Relaxed structures: Fm-3m NbC(100) on P63/mmc C(0001)

8 cells of NbC(100) on 15 of C(0001), with [010] along [7-5-20]; the film is strained by +0.8% and −3.0% in the plane and +0.5% along its normal. The learned potential PET-MAD placed the film on the substrate, for up to three pairs of terminations. DFT then relaxed up to 6 Å on each side of the interface, with the rest of the substrate held and the rest of the film rigid, and the same atoms of each slab alone.

The interface (168 C and 48 Nb atoms), relaxed in r2SCAN+rVV10:
216
Lattice="-2.456 8.5078 0 -8.596 -2.1269 0 0 0 40.32" pbc="T T F"
C -8.615 -0.713 7.263
C -6.159 -0.713 7.263
C -3.703 -0.713 7.263
C -7.387 -0.005 7.263
C -4.931 -0.005 7.263
C -2.475 -0.005 7.263
C -0.019 -0.005 7.263
C -7.387 1.413 7.263
C -4.931 1.414 7.263
C -2.475 1.414 7.263
C -8.615 2.122 7.263
C -6.159 2.122 7.263
C -3.703 2.122 7.263
C -1.247 2.122 7.263
C -8.615 3.541 7.263
C -6.159 3.54 7.263
C -3.703 3.541 7.263
C -1.247 3.541 7.263
C -9.843 4.249 7.263
C -7.387 4.249 7.263
C -4.931 4.249 7.263
C -2.475 4.249 7.263
C -9.843 5.668 7.263
C -7.387 5.668 7.263
C -4.931 5.668 7.263
C -2.475 5.668 7.263
C -8.615 6.376 7.263
C -6.159 6.376 7.263
C -3.703 6.376 7.263
C -3.703 7.794 7.263
C -7.374 -1.42 10.767
C -7.374 -0.002 10.767
C -4.918 -0.002 10.767
C -2.462 -0.002 10.767
C -0.006 -0.002 10.767
C -8.602 0.707 10.767
C -6.146 0.707 10.767
C -3.69 0.707 10.767
C -1.234 0.707 10.767
C -8.602 2.125 10.767
C -6.146 2.125 10.767
C -3.69 2.125 10.767
C -1.234 2.125 10.767
C -9.83 2.834 10.767
C -7.374 2.834 10.767
C -4.918 2.834 10.767
C -2.462 2.834 10.767
C -9.83 4.252 10.767
C -7.374 4.252 10.767
C -4.918 4.252 10.767
C -2.462 4.252 10.767
C -8.602 4.961 10.767
C -6.146 4.961 10.767
C -3.69 4.961 10.767
C -8.602 6.379 10.767
C -6.146 6.379 10.767
C -3.69 6.379 10.767
C -7.374 7.088 10.767
C -4.918 7.088 10.767
C -2.462 7.088 10.767
C -8.671 -0.655 14.098
C -6.212 -0.657 14.097
C -3.755 -0.658 14.099
C -7.443 0.052 14.095
C -4.986 0.052 14.098
C -2.531 0.055 14.098
C -0.077 0.056 14.1
C -7.439 1.469 14.103
C -4.984 1.469 14.102
C -2.531 1.471 14.101
C -8.669 2.18 14.101
C -6.214 2.18 14.102
C -3.76 2.182 14.101
C -1.305 2.182 14.101
C -8.669 3.597 14.1
C -6.214 3.597 14.096
C -3.757 3.599 14.1
C -1.301 3.599 14.099
C -9.898 4.309 14.097
C -7.444 4.308 14.097
C -4.988 4.307 14.101
C -2.531 4.309 14.1
C -9.9 5.725 14.098
C -7.442 5.725 14.099
C -4.984 5.724 14.104
C -2.528 5.725 14.098
C -8.673 6.434 14.099
C -6.215 6.433 14.101
C -3.758 6.435 14.097
C -3.758 7.852 14.099
C -7.313 -1.422 17.385
C -7.314 -0.005 17.405
C -4.856 -0.006 17.402
C -2.41 -0.002 17.419
C -8.543 0.703 17.43
C -6.085 0.705 17.408
C -3.631 0.707 17.407
C -1.179 0.705 17.429
C -8.542 2.123 17.424
C -6.09 2.124 17.413
C -3.628 2.125 17.414
C -1.177 2.123 17.425
C -9.767 2.834 17.405
C -7.312 2.833 17.423
C -4.861 2.834 17.426
C -2.397 2.832 17.407
C -2.398 4.25 17.404
C -9.773 4.252 17.393
C -7.314 4.253 17.424
C -4.857 4.253 17.414
C -8.545 4.96 17.396
C -6.081 4.956 17.424
C -3.627 4.961 17.412
C -10.998 6.381 17.405
C -8.542 6.378 17.389
C -6.085 6.374 17.428
C -3.629 6.38 17.407
C -7.312 7.083 17.403
C -4.856 7.087 17.429
C -2.402 7.09 17.393
C -8.043 -0.737 20.617
C -3.74 0.324 20.609
C -6.509 1.922 20.611
C -2.204 2.983 20.608
C -9.266 3.516 20.614
C -4.973 4.583 20.609
C -7.732 6.174 20.615
C -3.437 7.241 20.616
Nb -4.356 2.454 20.749
Nb -5.889 -0.201 20.754
Nb -1.591 0.856 20.773
Nb -8.654 1.39 20.773
Nb -7.122 4.05 20.773
Nb -2.824 5.108 20.752
Nb -9.884 5.643 20.757
Nb -5.585 6.707 20.773
C -4.356 2.453 22.849
C -2.822 5.112 22.85
Nb -8 -0.76 22.909
C -5.892 -0.205 22.85
Nb -3.783 0.35 22.908
C -1.594 0.858 22.852
C -8.654 1.39 22.852
Nb -6.465 1.899 22.908
Nb -2.248 3.008 22.908
Nb -9.309 3.539 22.909
C -7.12 4.048 22.852
Nb -4.931 4.556 22.907
C -9.882 5.643 22.851
Nb -7.773 6.199 22.909
C -5.584 6.707 22.852
Nb -3.396 7.215 22.909
C -8.045 -0.735 25.148
Nb -5.894 -0.204 25.087
C -3.739 0.324 25.147
Nb -1.597 0.86 25.077
Nb -8.653 1.389 25.077
C -6.509 1.925 25.147
Nb -4.355 2.452 25.087
C -2.203 2.983 25.147
C -9.266 3.514 25.148
Nb -7.121 4.049 25.077
C -4.976 4.582 25.147
Nb -2.824 5.114 25.087
Nb -9.881 5.643 25.086
C -7.73 6.174 25.148
Nb -5.583 6.706 25.077
C -3.439 7.242 25.148
Nb -8.039 -0.738 27.389
C -5.89 -0.207 27.389
Nb -3.741 0.325 27.389
C -1.592 0.857 27.389
C -8.653 1.389 27.389
Nb -6.504 1.921 27.389
C -4.355 2.452 27.389
Nb -2.206 2.984 27.389
Nb -9.267 3.516 27.389
C -7.118 4.047 27.389
Nb -4.969 4.579 27.389
C -2.82 5.111 27.389
C -9.881 5.643 27.389
Nb -7.732 6.174 27.389
C -5.583 6.706 27.389
Nb -3.434 7.238 27.389
C -8.041 -0.739 29.645
Nb -5.892 -0.207 29.59
C -3.743 0.324 29.645
Nb -1.594 0.857 29.59
Nb -8.655 1.389 29.59
C -6.506 1.919 29.645
Nb -4.357 2.452 29.59
C -2.208 2.983 29.645
C -9.269 3.515 29.645
Nb -7.12 4.047 29.59
C -4.971 4.578 29.645
Nb -2.822 5.111 29.59
Nb -9.883 5.642 29.59
C -7.734 6.173 29.645
Nb -5.585 6.706 29.59
C -3.436 7.237 29.645
Nb -8.04 -0.737 31.721
Nb -3.742 0.326 31.721
Nb -6.505 1.922 31.721
Nb -2.207 2.985 31.721
Nb -9.268 3.517 31.721
Nb -4.97 4.58 31.721
Nb -7.733 6.176 31.721
Nb -3.435 7.239 31.721
C -5.89 -0.207 31.945
C -1.592 0.856 31.945
C -8.653 1.388 31.945
C -4.355 2.452 31.945
C -7.118 4.047 31.945
C -2.82 5.11 31.945
C -9.881 5.642 31.945
C -5.583 6.706 31.945

The strained slab of Fm-3m NbC(100) alone (48 C and 48 Nb atoms), relaxed in r2SCAN+rVV10:
96
Lattice="-2.456 8.5078 0 -8.596 -2.1269 0 0 0 25.6" pbc="T T F"
C -8.021 -0.737 7.125
C -3.723 0.326 7.125
C -6.486 1.922 7.125
C -2.188 2.985 7.125
C -9.249 3.517 7.125
C -4.951 4.58 7.125
C -7.714 6.176 7.125
C -3.416 7.239 7.125
Nb -5.872 -0.205 7.314
Nb -1.575 0.859 7.314
Nb -8.636 1.39 7.314
Nb -4.338 2.454 7.314
Nb -7.101 4.049 7.314
Nb -2.803 5.112 7.314
Nb -9.864 5.644 7.314
Nb -5.566 6.708 7.314
C -5.872 -0.205 9.397
C -1.574 0.858 9.397
C -8.635 1.39 9.397
C -4.337 2.454 9.397
C -7.1 4.049 9.397
C -2.802 5.112 9.397
C -9.863 5.644 9.397
C -5.565 6.707 9.397
Nb -8.021 -0.737 9.459
Nb -3.723 0.327 9.459
Nb -6.486 1.922 9.459
Nb -2.188 2.985 9.459
Nb -9.249 3.517 9.459
Nb -4.951 4.58 9.459
Nb -7.714 6.176 9.459
Nb -3.416 7.239 9.459
Nb -5.872 -0.205 11.633
Nb -1.574 0.858 11.633
Nb -8.635 1.39 11.633
Nb -4.337 2.454 11.633
Nb -7.1 4.049 11.633
Nb -2.802 5.112 11.633
Nb -9.863 5.644 11.633
Nb -5.565 6.707 11.633
C -8.021 -0.737 11.691
C -3.723 0.326 11.691
C -6.486 1.921 11.691
C -2.188 2.985 11.691
C -9.249 3.517 11.691
C -4.951 4.58 11.691
C -7.714 6.175 11.691
C -3.416 7.239 11.691
Nb -8.021 -0.737 13.932
C -5.872 -0.205 13.932
Nb -3.723 0.326 13.932
C -1.574 0.858 13.932
C -8.635 1.39 13.932
Nb -6.486 1.922 13.932
C -4.337 2.453 13.932
Nb -2.188 2.985 13.932
Nb -9.249 3.517 13.932
C -7.1 4.048 13.932
Nb -4.951 4.58 13.932
C -2.802 5.112 13.932
C -9.863 5.644 13.932
Nb -7.714 6.176 13.932
C -5.565 6.707 13.932
Nb -3.416 7.239 13.932
Nb -5.874 -0.206 16.134
Nb -1.576 0.858 16.134
Nb -8.637 1.39 16.134
Nb -4.339 2.453 16.134
Nb -7.102 4.048 16.134
Nb -2.804 5.112 16.134
Nb -9.865 5.644 16.134
Nb -5.567 6.707 16.134
C -8.022 -0.738 16.189
C -3.724 0.325 16.189
C -6.487 1.92 16.189
C -2.189 2.984 16.189
C -9.25 3.516 16.189
C -4.952 4.579 16.189
C -7.715 6.174 16.189
C -3.417 7.238 16.189
Nb -8.022 -0.736 18.264
Nb -3.724 0.327 18.264
Nb -6.487 1.923 18.264
Nb -2.189 2.986 18.264
Nb -9.25 3.518 18.264
Nb -4.952 4.581 18.264
Nb -7.715 6.177 18.264
Nb -3.417 7.24 18.264
C -5.871 -0.206 18.488
C -1.573 0.858 18.488
C -8.634 1.389 18.488
C -4.336 2.453 18.488
C -7.099 4.048 18.488
C -2.801 5.112 18.488
C -9.862 5.643 18.488
C -5.564 6.707 18.488
